Relaxed structures from a DFT study of these cases:
- bis(ethylbenzene)molybdenum adsorbed on a full inhibitor layer of butylphosphonic acid (bound by BuPO3H2 + OH* → PC4H10O3* + H2O; 3.4 per nm²) on amorphous SiO2 with 4.1 OH per nm²
- the reaction O-H* + Mo(PhEt)2 → O-Mo(PhEt)(PhEt·H)* (Mo(PhEt)2 = bis(ethylbenzene)molybdenum) at a full inhibitor layer of butylphosphonic acid (bound by BuPO3H2 + OH* → PC4H10O3* + H2O; 3.4 per nm²) on amorphous SiO2 with 4.1 OH per nm²
- the reaction [C4H10O3P]* + Mo(PhEt)2 → [C4H10O3P]Mo(PhEt)* + PhEt (Mo(PhEt)2 = bis(ethylbenzene)molybdenum) at a full inhibitor layer of butylphosphonic acid (bound by BuPO3H2 + OH* → PC4H10O3* + H2O; 3.4 per nm²) on amorphous SiO2 with 4.1 OH per nm²
- bis(ethylbenzene)molybdenum adsorbed on a full inhibitor layer of butylphosphonic acid (bound by BuPO3H2 + OH* → PC4H10O3* + H2O; 3.4 per nm²), less one molecule per cell, on amorphous SiO2 with 4.1 OH per nm²
- the reaction O-H* + Mo(PhEt)2 → O-Mo(PhEt)(PhEt·H)* (Mo(PhEt)2 = bis(ethylbenzene)molybdenum) at a full inhibitor layer of butylphosphonic acid (bound by BuPO3H2 + OH* → PC4H10O3* + H2O; 3.4 per nm²), less one molecule per cell, on amorphous SiO2 with 4.1 OH per nm²
- the reaction [C4H10O3P]* + Mo(PhEt)2 → [C4H10O3P]Mo(PhEt)* + PhEt (Mo(PhEt)2 = bis(ethylbenzene)molybdenum) at a full inhibitor layer of butylphosphonic acid (bound by BuPO3H2 + OH* → PC4H10O3* + H2O; 3.4 per nm²), less one molecule per cell, on amorphous SiO2 with 4.1 OH per nm²

They can include metastable forms and reference structures, such as a clean host or a free molecule. Learned potentials proposed many of the starting structures, and made any amorphous part.

A slab (C36H77MoO70P5Si29), relaxed in r2SCAN+rVV10 with the first 34 atoms held:
218
Lattice="12.0481 0 0 -0.1842 12.0409 0 0 0 32.5" pbc="T T F"
H 6.495 8.504 6
H 1.397 2.37 6.221
H 5.891 4.253 6.189
H 11.44 11.547 6.236
O 0.269 11.591 6.618
O 0.771 2.226 6.933
O 8.161 3.645 7.092
H 10.633 4.226 7.212
Si 6.606 3.958 7.436
Si 6.571 8.685 7.449
Si 0.771 0.764 7.654
O 7.192 10.182 7.744
H 2.94 4.14 7.884
Si 9.444 3.98 8.027
O 5.941 2.668 8.148
O 7.549 7.546 8.092
O 5.076 8.57 8.086
O 2.237 0.405 8.21
O 6.488 5.182 8.481
O 9.145 0.083 8.704
O 11.695 0.874 8.784
O 9.067 5.368 8.81
O 3.884 10.753 8.875
O 9.703 2.679 8.951
Si 7.654 6.183 8.968
Si 7.948 10.878 9.001
Si 3.326 0.06 9.347
Si 10.2 1.178 9.301
Si 4.285 9.267 9.312
O 8.806 9.659 9.647
O 2.968 8.441 9.835
O 6.863 11.426 10.101
O 5.329 9.28 10.562
O 2.308 11.819 10.685
Si 3.004 4.302 9.334
O 3.017 5.897 9.477
O 4.474 1.161 9.66
Si 5.357 2.516 9.663
O 4.37 3.74 9.989
O 1.785 3.623 10.161
O 7.277 6.488 10.498
Si 2.847 7.029 10.585
O 6.519 2.633 10.808
O 10.324 1.083 10.904
Si 9.18 9.475 11.218
O 1.399 6.812 11.285
O 10.659 10.026 11.458
O 11.717 3.242 11.56
O 4.116 7.049 11.605
Si 1.28 3.323 11.675
O 9.004 7.96 11.738
Si 7.089 11.474 11.716
O 9.038 3.145 11.792
Si 7.663 7.069 11.942
Si 4.975 8.402 11.928
Si 10.451 2.324 11.953
Si 7.604 2.419 11.991
Si 1.996 0.32 12.116
O 7.933 0.85 12.056
O 8.146 10.339 12.102
O 1.99 1.951 12.211
O 0.296 11.88 12.248
O 6.407 7.936 12.533
O 1.629 4.594 12.655
Si 1.105 6.133 12.73
Si 11.455 10.634 12.718
O 5.846 11.333 12.754
O 8.02 5.851 12.921
O 3.996 9.271 12.885
O 11.601 6.195 13.247
O 0.364 9.405 13.16
O 2.692 11.618 13.26
O 10.749 1.772 13.43
O 7.056 2.754 13.504
H 5.737 4.084 13.629
O 5.312 4.938 13.832
O 1.845 7.159 13.769
O 10.479 11.227 13.864
Si 3.322 10.291 13.954
Si 1.086 8.517 14.296
Si 8.481 5.539 14.43
Si 5.886 11.344 14.401
Si 10.318 0.641 14.506
O 9.255 4.143 14.502
H 4.117 7.03 14.539
O 8.752 0.927 14.77
Si 7.437 1.851 14.843
Si 11.173 6.582 14.778
O 9.554 6.715 14.912
O 2.238 9.491 14.877
O 7.078 10.362 14.872
O 6.218 0.796 14.976
O 4.483 10.779 14.952
O 11.923 7.961 15.239
P 5.586 5.393 15.327
H 9.588 3.919 15.427
O 7.169 5.661 15.397
C 4.746 6.975 15.431
H 5.486 7.776 15.379
O 11.734 5.406 15.753
H 8.458 7.877 15.838
O 11.178 0.926 15.854
O 7.507 2.81 16.142
O 9.295 10.286 16.111
O 7.676 8.333 16.199
P 7.88 9.906 16.18
O 5.156 4.423 16.351
H 11.663 10.378 16.525
H 3.218 7.932 16.578
H 3.245 6.187 16.748
C 3.883 7.074 16.693
O 10.099 3.863 16.909
H 1.119 11.273 16.859
H 2.765 1.415 17.081
P 11.207 4.828 17.143
H 5.844 10.161 17.334
C 0.133 11.008 17.254
P 11.434 0.486 17.364
H 5.167 2.825 17.382
C 6.879 10.455 17.55
H 6.91 11.549 17.578
P 7.252 2.562 17.699
H 11.302 7.145 17.722
O 5.749 2.154 17.793
O 0.414 4.211 17.805
H 9.677 6.48 17.814
H 5.749 7.055 17.808
H 0.354 3.211 17.905
O 10.113 0.104 18.041
O 0.129 1.598 18.049
H 6.914 4.885 18.033
C 4.682 7.213 18.003
H 9.339 0.771 18.127
C 3.051 1.509 18.127
H 2.889 3.682 18.109
C 10.724 6.287 18.081
H 0.951 8.32 18.054
H 2.207 9.529 18.111
O 8.076 1.464 18.255
H 4.602 8.241 18.371
H 8.538 4.35 18.499
H 2.928 11.402 18.459
C 7.476 4.107 18.554
C 1.301 9.189 18.625
C 0.259 10.303 18.604
C 3.044 2.797 18.713
H 4.501 5.219 18.806
H 7.317 8.785 18.84
C 3.152 0.342 18.916
C 7.327 9.879 18.893
H 11.326 9.919 18.894
C 4.215 6.237 19.075
H 8.362 10.181 19.089
H 3.126 6.247 19.169
H 0.547 11.04 19.366
C 10.871 6.16 19.596
Mo 1.583 1.62 19.837
H 11.935 6.112 19.848
H 5.38 10.142 19.768
H 10.438 5.216 19.939
H 5.936 3.733 20.026
C 7.006 3.963 20.006
H 10.624 8.261 19.996
C 6.426 10.34 20.032
C 3.31 2.906 20.121
H 4.638 6.469 20.055
H 9.142 7.34 20.078
H 2.421 8.027 20.096
C 1.647 8.794 20.055
H 6.507 11.427 20.139
H 10.018 3.2 20.154
C 3.407 0.471 20.324
H 6.898 6.093 20.269
C 10.205 7.31 20.339
H 7.515 3.113 20.474
H 9.331 0.88 20.625
H 3.329 3.886 20.591
H 0.77 8.414 20.583
H 2.004 9.668 20.606
C 10.702 2.525 20.66
H 0.213 4.009 20.846
C 7.285 5.223 20.813
C 10.312 1.239 20.914
C 3.606 1.748 20.901
H 8.367 5.362 20.885
H 3.358 11.623 20.933
C -0.033 2.962 20.981
H 10.007 10.598 20.969
H 6.634 8.56 21.251
C 6.768 9.642 21.341
C 11.255 0.339 21.488
H 7.808 9.823 21.62
C 0.808 2.173 21.841
C 10.367 7.181 21.847
H 11.532 10.311 21.803
C 10.655 10.965 21.772
C 0.41 0.817 21.993
H 6.107 2.085 22.018
H 11.417 7.259 22.139
H 5.598 5.043 22.161
C 6.683 5.171 22.209
H 10.002 6.214 22.201
H 6.139 9.988 22.163
H 5.607 0.421 22.295
C 3.973 1.85 22.356
H 9.815 7.96 22.372
H 1.518 2.623 22.524
H 1.032 0.145 22.579
C 5.431 1.455 22.599
H 3.804 2.871 22.71
H 7.089 4.332 22.778
H 6.89 6.086 22.768
H 3.325 1.2 22.955
C 9.912 10.899 23.112
H 9.03 11.543 23.094
H 9.587 9.885 23.349
H 5.697 1.55 23.654
H 10.558 11.247 23.92

A slab (C36H77MoO70P5Si29), relaxed in r2SCAN+rVV10 with the first 34 atoms held:
218
Lattice="12.0481 0 0 -0.1842 12.0409 0 0 0 32.5" pbc="T T F"
H 6.495 8.504 6
H 1.397 2.37 6.221
H 5.891 4.253 6.189
H 11.44 11.547 6.236
O 0.269 11.591 6.618
O 0.771 2.226 6.933
O 8.161 3.645 7.092
H 10.633 4.226 7.212
Si 6.606 3.958 7.436
Si 6.571 8.685 7.449
Si 0.771 0.764 7.654
O 7.192 10.182 7.744
H 2.94 4.14 7.884
Si 9.444 3.98 8.027
O 5.941 2.668 8.148
O 7.549 7.546 8.092
O 5.076 8.57 8.086
O 2.237 0.405 8.21
O 6.488 5.182 8.481
O 9.145 0.083 8.704
O 11.695 0.874 8.784
O 9.067 5.368 8.81
O 3.884 10.753 8.875
O 9.703 2.679 8.951
Si 7.654 6.183 8.968
Si 7.948 10.878 9.001
Si 3.326 0.06 9.347
Si 10.2 1.178 9.301
Si 4.285 9.267 9.312
O 8.806 9.659 9.647
O 2.968 8.441 9.835
O 6.863 11.426 10.101
O 5.329 9.28 10.562
O 2.308 11.819 10.685
Si 2.998 4.307 9.33
O 3.005 5.901 9.474
O 4.471 1.164 9.661
Si 5.35 2.522 9.659
O 4.364 3.747 9.984
O 1.782 3.621 10.151
O 7.306 6.469 10.512
Si 2.844 7.03 10.587
O 6.513 2.653 10.795
O 10.31 1.089 10.902
Si 9.197 9.483 11.215
O 1.397 6.812 11.293
O 11.711 3.26 11.528
O 10.677 10.031 11.464
O 4.122 7.043 11.597
Si 1.275 3.326 11.665
O 9.017 7.971 11.739
Si 7.102 11.479 11.717
O 9.023 3.171 11.774
Si 10.437 2.354 11.921
Si 4.985 8.394 11.921
Si 7.586 2.45 11.988
Si 7.687 7.065 11.954
Si 1.995 0.322 12.118
O 7.898 0.876 12.06
O 8.184 10.367 12.101
O 1.983 1.954 12.202
O 0.29 11.898 12.277
O 6.421 7.936 12.524
O 1.628 4.59 12.649
Si 1.109 6.13 12.742
Si 11.443 10.653 12.739
O 5.89 11.271 12.779
O 4.006 9.27 12.867
O 8.059 5.882 12.974
O 0.367 9.44 13.193
O 11.62 6.188 13.298
O 2.698 11.615 13.256
O 10.733 1.802 13.39
O 7.038 2.817 13.488
H 5.773 4.218 13.706
O 1.86 7.168 13.76
O 5.334 5.067 13.904
Si 3.344 10.289 13.939
O 10.431 11.243 13.87
Si 1.111 8.526 14.296
Si 5.899 11.351 14.422
Si 10.277 0.691 14.465
Si 8.513 5.603 14.499
O 9.241 4.186 14.627
O 8.724 1.004 14.744
H 4.029 7.178 14.706
Si 7.39 1.904 14.834
Si 11.223 6.592 14.839
O 6.185 0.826 14.914
O 2.288 9.468 14.87
O 4.497 10.769 14.948
O 9.607 6.765 14.952
O 7.075 10.406 15.022
H 5.585 7.936 15.073
O -0.09 7.995 15.255
P 5.618 5.586 15.373
C 4.854 7.203 15.422
H 9.613 3.984 15.549
O 7.2 5.799 15.451
O 11.171 0.999 15.775
O 11.828 5.476 15.832
H 8.674 8.08 15.869
H 0.964 11.204 15.886
O 7.339 2.84 16.139
O 7.904 8.461 16.33
P 7.806 10.031 16.387
H 11.565 10.324 16.399
O 5.141 4.706 16.453
O 9.124 10.706 16.469
H 2.981 5.857 16.61
C 0.316 10.99 16.74
C 4.337 7.543 16.827
H 4.099 8.61 16.845
O 10.236 3.903 16.981
H 2.203 7.333 17.143
P 11.756 0.49 17.152
H 5.032 3.23 17.209
P 11.488 4.686 17.181
H 3.076 10.946 17.181
C 3.107 6.723 17.263
H 10.662 7.608 17.367
O 0.731 3.904 17.468
H 5.147 7.392 17.549
O 5.365 2.403 17.642
H 0.669 2.86 17.562
H 9.681 11.717 17.638
O 0.645 1.48 17.735
P 6.939 2.449 17.66
H 1.276 9.306 17.657
H 5.853 9.654 17.673
H 6.39 11.357 17.719
C 6.719 10.314 17.765
C 1.127 10.369 17.878
H 7.225 4.77 17.995
O 10.552 0.227 18.107
O 7.522 1.162 18.07
C 2.481 11.03 18.098
H 2.532 0.059 18.275
H 9.423 6.763 18.293
C 10.465 7.102 18.317
C 11.409 5.914 18.48
C 7.448 3.883 18.594
H 0.387 6.272 18.612
H 8.534 3.816 18.696
C 3.222 6.229 18.7
H 4.141 5.65 18.813
H 0.547 10.404 18.807
H 2.393 5.574 18.97
H 7.809 9.032 19.13
H 3.432 9.343 19.082
C 7.488 10.079 19.074
H 8.395 10.691 19.065
H 10.111 9.031 19.194
C 3.229 10.404 19.262
H 11.159 5.342 19.38
H 3.255 7.058 19.413
C 10.67 8.123 19.438
H 4.183 10.904 19.422
H 10.717 2.764 19.483
H 11.726 8.41 19.454
H 5.683 4.077 19.821
H 0.916 0.439 19.985
C 6.763 3.963 19.958
H 8.88 1.207 20.071
H 7.163 6.056 20.229
H 2.652 10.479 20.187
H 6.352 11.471 20.241
C 6.701 10.436 20.328
H 5.812 9.803 20.403
H 2.142 2.48 20.523
C 10.347 2.74 20.502
H 6.914 3.028 20.507
H 11.068 10.8 20.708
C 9.311 1.836 20.841
C 7.304 5.12 20.788
H 9.213 7.325 20.834
C 10.265 7.619 20.815
H 3.849 0.686 20.882
H 8.384 4.988 20.915
C 0.688 0.312 21.037
H 10.853 6.748 21.115
H 4.531 2.269 21.262
H 11.741 4.235 21.257
C 11.575 11.41 21.449
C 2.376 2.14 21.537
C 10.919 3.57 21.505
H 8.45 10.907 21.526
C 3.781 1.535 21.565
H 10.415 8.39 21.573
C 7.557 10.277 21.579
H 7.884 9.241 21.699
C 1.325 1.161 21.98
H 5.554 5.354 22.05
Mo 11.117 1.421 22.165
C 8.86 1.76 22.183
H 2.34 3.021 22.186
C 6.635 5.223 22.151
H 8.079 1.059 22.451
H 7.003 10.555 22.478
H 4.033 1.181 22.567
H 6.811 4.314 22.731
H 7.024 6.066 22.726
C 11.238 11.292 22.822
C 10.468 3.508 22.852
H 10.483 10.581 23.14
C 9.435 2.591 23.178
H 9.908 6.18 23.228
C 0.973 1.036 23.353
H -0.045 4.79 23.586
C 0.008 0.085 23.773
C 11.017 4.435 23.9
H 1.442 1.687 24.082
C 10.085 5.623 24.15
H 9.092 2.522 24.205
H 9.116 5.282 24.519
H 11.792 0.009 24.821
H 11.162 3.882 24.832
H 10.508 6.309 24.886

A slab (C36H77MoO70P5Si29), relaxed in r2SCAN+rVV10 with the first 34 atoms held:
218
Lattice="12.0481 0 0 -0.1842 12.0409 0 0 0 32.5" pbc="T T F"
H 6.495 8.504 6
H 1.397 2.37 6.221
H 5.891 4.253 6.189
H 11.44 11.547 6.236
O 0.269 11.591 6.618
O 0.771 2.226 6.933
O 8.161 3.645 7.092
H 10.633 4.226 7.212
Si 6.606 3.958 7.436
Si 6.571 8.685 7.449
Si 0.771 0.764 7.654
O 7.192 10.182 7.744
H 2.94 4.14 7.884
Si 9.444 3.98 8.027
O 5.941 2.668 8.148
O 7.549 7.546 8.092
O 5.076 8.57 8.086
O 2.237 0.405 8.21
O 6.488 5.182 8.481
O 9.145 0.083 8.704
O 11.695 0.874 8.784
O 9.067 5.368 8.81
O 3.884 10.753 8.875
O 9.703 2.679 8.951
Si 7.654 6.183 8.968
Si 7.948 10.878 9.001
Si 3.326 0.06 9.347
Si 10.2 1.178 9.301
Si 4.285 9.267 9.312
O 8.806 9.659 9.647
O 2.968 8.441 9.835
O 6.863 11.426 10.101
O 5.329 9.28 10.562
O 2.308 11.819 10.685
Si 2.993 4.307 9.332
O 3.001 5.901 9.48
O 4.473 1.164 9.663
Si 5.348 2.525 9.658
O 4.36 3.747 9.984
O 1.778 3.621 10.156
O 7.308 6.466 10.515
Si 2.843 7.032 10.592
O 6.516 2.672 10.789
O 10.318 1.086 10.9
Si 9.193 9.485 11.217
O 1.401 6.815 11.306
O 10.68 10.017 11.457
O 11.718 3.252 11.555
O 4.12 7.049 11.603
Si 1.282 3.325 11.674
O 9.012 7.974 11.743
Si 7.1 11.487 11.715
O 9.04 3.17 11.776
Si 10.446 2.338 11.935
Si 4.985 8.398 11.927
O 7.907 0.885 12.027
Si 7.598 2.456 11.969
Si 7.684 7.067 11.958
Si 1.996 0.321 12.116
O 8.18 10.373 12.102
O 1.991 1.952 12.206
O 0.293 11.889 12.259
O 6.419 7.936 12.527
O 1.643 4.589 12.655
Si 11.468 10.63 12.722
Si 1.123 6.128 12.755
O 5.879 11.316 12.775
O 4.02 9.273 12.89
O 8.054 5.889 12.986
O 0.403 9.419 13.16
O 11.635 6.185 13.313
O 2.694 11.614 13.254
O 10.735 1.761 13.396
O 7.052 2.811 13.478
H 5.781 4.176 13.716
O 1.879 7.162 13.776
Si 3.342 10.297 13.95
O 10.474 11.203 13.872
O 5.34 5.01 13.962
Si 1.124 8.524 14.294
Si 5.888 11.369 14.419
Si 10.273 0.634 14.461
Si 8.541 5.595 14.496
O 9.312 4.194 14.576
O 8.703 0.927 14.664
Si 7.42 1.88 14.798
O 6.188 0.842 14.946
Si 11.236 6.597 14.852
H 4.022 7.059 14.878
O 2.284 9.479 14.883
O 9.618 6.764 14.967
O 7.048 10.389 14.978
O 4.483 10.805 14.956
H 5.591 7.817 15.182
O -0.083 8.007 15.251
P 5.66 5.469 15.443
H 9.672 3.978 15.492
O 7.242 5.727 15.479
C 4.879 7.077 15.557
O 11.085 0.999 15.805
O 11.852 5.491 15.854
H 8.639 8.075 15.927
H 0.749 11.059 15.998
O 7.513 2.828 16.104
P 7.844 10.066 16.327
O 9.173 10.694 16.321
O 7.867 8.484 16.358
O 5.251 4.521 16.497
H 11.294 10.357 16.61
H 3.043 5.734 16.773
C 0.114 10.957 16.886
O 10.256 3.917 16.985
C 4.427 7.394 16.989
H 4.219 8.466 17.047
P 11.724 0.56 17.179
P 11.499 4.711 17.207
H 2.877 10.674 17.229
H 5.266 2.913 17.326
H 2.295 7.222 17.315
C 3.188 6.593 17.431
H 10.745 7.692 17.368
O 0.78 1.493 17.544
H 0.717 2.865 17.525
P 7.296 2.464 17.647
O 0.727 3.931 17.551
H 6.449 11.506 17.571
O 5.751 2.163 17.744
H 5.257 7.204 17.679
H 5.898 9.824 17.667
C 6.779 10.472 17.701
H 0.951 9.233 17.822
H 9.661 0.818 18.037
O 8.093 1.28 18.045
H 7.334 4.81 17.994
C 0.913 10.312 18.017
H 9.425 6.818 18.144
O 10.597 0.528 18.247
C 2.337 10.829 18.17
C 10.46 7.155 18.277
H 2.331 11.909 18.34
C 11.391 5.963 18.486
C 7.614 3.942 18.595
H 0.369 6.318 18.634
H 8.691 3.982 18.767
C 3.296 6.083 18.862
H 8.498 10.864 18.929
H 4.175 5.441 18.953
C 7.545 10.337 19.024
H 0.377 10.423 18.964
H 2.426 5.486 19.141
H 3.061 9.036 19.145
H 10.119 9.094 19.144
H 7.781 9.282 19.2
C 3.054 10.117 19.305
H 11.121 5.415 19.394
H 4.088 10.449 19.389
C 10.546 8.135 19.451
H 10.999 2.983 19.555
H 3.402 6.899 19.582
H 5.763 3.931 19.709
H 11.603 8.328 19.664
H 1.006 0.532 19.931
C 6.837 3.912 19.915
H 6.473 11.923 19.988
C 6.792 10.902 20.222
H 7.014 6.016 20.288
H 2.562 10.308 20.263
H 9.052 1.662 20.351
H 2.479 2.42 20.443
H 7.034 2.973 20.443
H 5.883 10.319 20.399
H 3.984 0.433 20.638
C 10.709 3.037 20.598
H 8.777 7.552 20.561
C 9.855 7.646 20.714
H 11.02 11.079 20.721
C 7.208 5.076 20.82
C 0.821 0.408 20.993
H 4.866 1.911 21.022
H 8.284 5.043 21.021
H 10.224 6.667 21.03
C 9.608 2.27 21.054
H 0.289 4.361 21.177
C 4.056 1.256 21.35
H 8.553 11.504 21.345
C 2.733 2.02 21.43
C 11.632 11.611 21.442
C 11.467 3.809 21.521
H 10.016 8.339 21.542
C 7.651 10.9 21.48
H 7.966 9.885 21.737
C 1.604 1.152 21.914
H 5.358 5.092 21.953
H 2.84 2.876 22.104
C 6.436 5.05 22.131
Mo 11.454 1.667 22.224
H 4.326 0.837 22.322
H 7.104 11.302 22.335
C 9.269 2.28 22.431
H 6.649 4.132 22.683
H 8.438 1.681 22.786
H 6.704 5.894 22.77
C 11.356 11.5 22.828
C 11.137 3.824 22.905
H 11.478 6.611 23.028
H 10.542 10.872 23.172
C 1.313 1.034 23.301
C 10.027 3.056 23.345
H 0.924 4.684 23.561
C 0.266 0.194 23.757
C 11.925 4.661 23.875
H 1.889 1.614 24.014
C 11.389 6.09 23.982
H 10.333 6.089 24.262
H 9.772 3.049 24.4
H 11.94 6.662 24.731
H 0.048 0.127 24.816
H 11.9 4.18 24.857

A slab (C20H57O70P5Si29), relaxed in r2SCAN+rVV10 with the first 34 atoms held:
181
Lattice="12.0481 0 0 -0.1842 12.0409 0 0 0 30" pbc="T T F"
H 6.495 8.504 6
H 1.397 2.37 6.221
H 5.891 4.253 6.189
H 11.44 11.547 6.236
O 0.269 11.591 6.618
O 0.771 2.226 6.933
O 8.161 3.645 7.092
H 10.633 4.226 7.212
Si 6.606 3.958 7.436
Si 6.571 8.685 7.449
Si 0.771 0.764 7.654
O 7.192 10.182 7.744
H 2.94 4.14 7.884
Si 9.444 3.98 8.027
O 5.941 2.668 8.148
O 7.549 7.546 8.092
O 5.076 8.57 8.086
O 2.237 0.405 8.21
O 6.488 5.182 8.481
O 9.145 0.083 8.704
O 11.695 0.874 8.784
O 9.067 5.368 8.81
O 3.884 10.753 8.875
O 9.703 2.679 8.951
Si 7.654 6.183 8.968
Si 7.948 10.878 9.001
Si 3.326 0.06 9.346
Si 10.2 1.178 9.301
Si 4.285 9.267 9.312
O 8.806 9.659 9.647
O 2.968 8.441 9.835
O 6.863 11.426 10.101
O 5.329 9.28 10.562
O 2.308 11.819 10.685
Si 2.999 4.306 9.333
O 2.989 5.899 9.483
O 4.47 1.166 9.662
Si 5.353 2.523 9.662
O 4.37 3.752 9.984
O 1.788 3.613 10.158
O 7.303 6.469 10.512
Si 2.837 7.032 10.593
O 6.516 2.649 10.803
O 10.314 1.086 10.902
Si 9.195 9.481 11.215
O 1.396 6.819 11.315
O 11.718 3.257 11.539
O 10.679 10.022 11.458
O 4.122 7.041 11.596
Si 1.282 3.324 11.673
O 9.013 7.97 11.741
Si 7.103 11.482 11.711
O 9.035 3.165 11.781
Si 10.447 2.344 11.928
Si 4.981 8.394 11.92
Si 7.595 2.448 11.993
Si 7.682 7.066 11.955
Si 2 0.318 12.121
O 7.907 0.873 12.07
O 8.18 10.366 12.098
O 1.986 1.95 12.211
O 0.297 11.886 12.282
O 6.416 7.937 12.526
O 1.635 4.59 12.656
Si 11.447 10.64 12.733
O 5.866 11.285 12.744
Si 1.115 6.13 12.763
O 3.997 9.261 12.871
O 8.049 5.881 12.976
O 0.37 9.426 13.186
O 11.631 6.173 13.337
O 2.711 11.618 13.257
O 10.751 1.784 13.394
O 7.061 2.82 13.499
H 5.77 4.218 13.692
O 1.864 7.171 13.781
O 5.327 5.064 13.897
Si 3.349 10.29 13.943
O 10.425 11.219 13.862
Si 1.111 8.533 14.306
Si 5.911 11.356 14.384
Si 10.304 0.669 14.469
Si 8.503 5.612 14.503
O 9.237 4.2 14.644
O 8.76 1.012 14.771
Si 7.417 1.9 14.84
H 3.939 7.098 14.797
O 6.207 0.824 14.896
Si 11.212 6.604 14.866
O 9.593 6.785 14.945
O 2.279 9.49 14.88
O 7.142 10.439 14.917
O 4.525 10.756 14.936
H 5.502 7.893 15.024
O -0.092 8.008 15.268
P 5.606 5.559 15.375
O 7.185 5.8 15.454
C 4.814 7.159 15.45
H 9.586 4.006 15.578
O 11.251 0.915 15.755
O 11.779 5.511 15.906
H 8.651 8.104 15.851
O 7.365 2.815 16.161
O 7.868 8.491 16.283
P 7.777 10.063 16.333
O 5.144 4.647 16.435
H 1.094 11.093 16.353
O 9.081 10.733 16.538
H 11.582 10.313 16.662
H 2.29 7.127 16.913
C 4.401 7.554 16.875
H 4.165 8.622 16.867
O 10.155 3.949 17.025
C 0.283 10.993 17.08
P 11.727 0.549 17.218
H 5.024 3.15 17.155
H 5.613 9.868 17.21
P 11.391 4.748 17.261
H 3.296 5.737 17.282
H 10.489 7.652 17.336
C 3.196 6.81 17.446
H 5.258 7.429 17.549
C 6.525 10.362 17.549
O 5.36 2.329 17.595
O 0.622 3.995 17.639
H 6.357 11.443 17.568
O 0.618 1.568 17.743
P 6.931 2.411 17.667
H 0.59 2.936 17.666
H 9.562 11.936 17.695
H 7.212 4.736 17.987
O 10.458 0.439 18.115
O 7.529 1.143 18.11
H 9.217 6.74 18.143
C 10.229 7.143 18.268
H 0.958 9.395 18.344
H 2.951 10.747 18.291
C 0.815 10.479 18.424
C 11.227 6.016 18.519
C 7.364 3.861 18.624
H 2.259 0.164 18.708
H 0.183 6.431 18.655
H 8.433 3.789 18.836
C 3.054 7.092 18.936
H 7.168 8.818 18.925
C 6.917 9.886 18.946
C 2.116 11.131 18.891
H 9.745 9.092 19.023
H 2.917 8.16 19.128
H 0.043 10.625 19.187
H 7.812 10.423 19.275
H 10.99 5.471 19.438
H 2.213 6.555 19.376
C 10.251 8.191 19.383
H 3.956 6.777 19.47
H 5.467 4.006 19.64
H 11.29 8.48 19.562
H 4.875 9.657 19.56
C 6.53 3.977 19.9
C 5.788 10.13 19.937
H 5.586 11.205 19.974
H 6.758 6.102 20.055
C 2.362 10.88 20.373
H 6.673 3.086 20.521
H 8.562 7.508 20.557
H 2.414 9.812 20.605
C 6.888 5.222 20.699
C 9.619 7.741 20.691
H 3.292 11.339 20.708
H 7.951 5.191 20.96
H 1.548 11.305 20.967
H 10.107 6.851 21.095
H 6.266 8.517 21.299
C 6.103 9.598 21.325
H 9.692 8.524 21.447
H 4.988 5.456 21.715
H 7.008 10.059 21.727
C 6.05 5.377 21.959
H 5.287 9.793 22.023
H 6.331 6.269 22.523
H 6.173 4.514 22.617
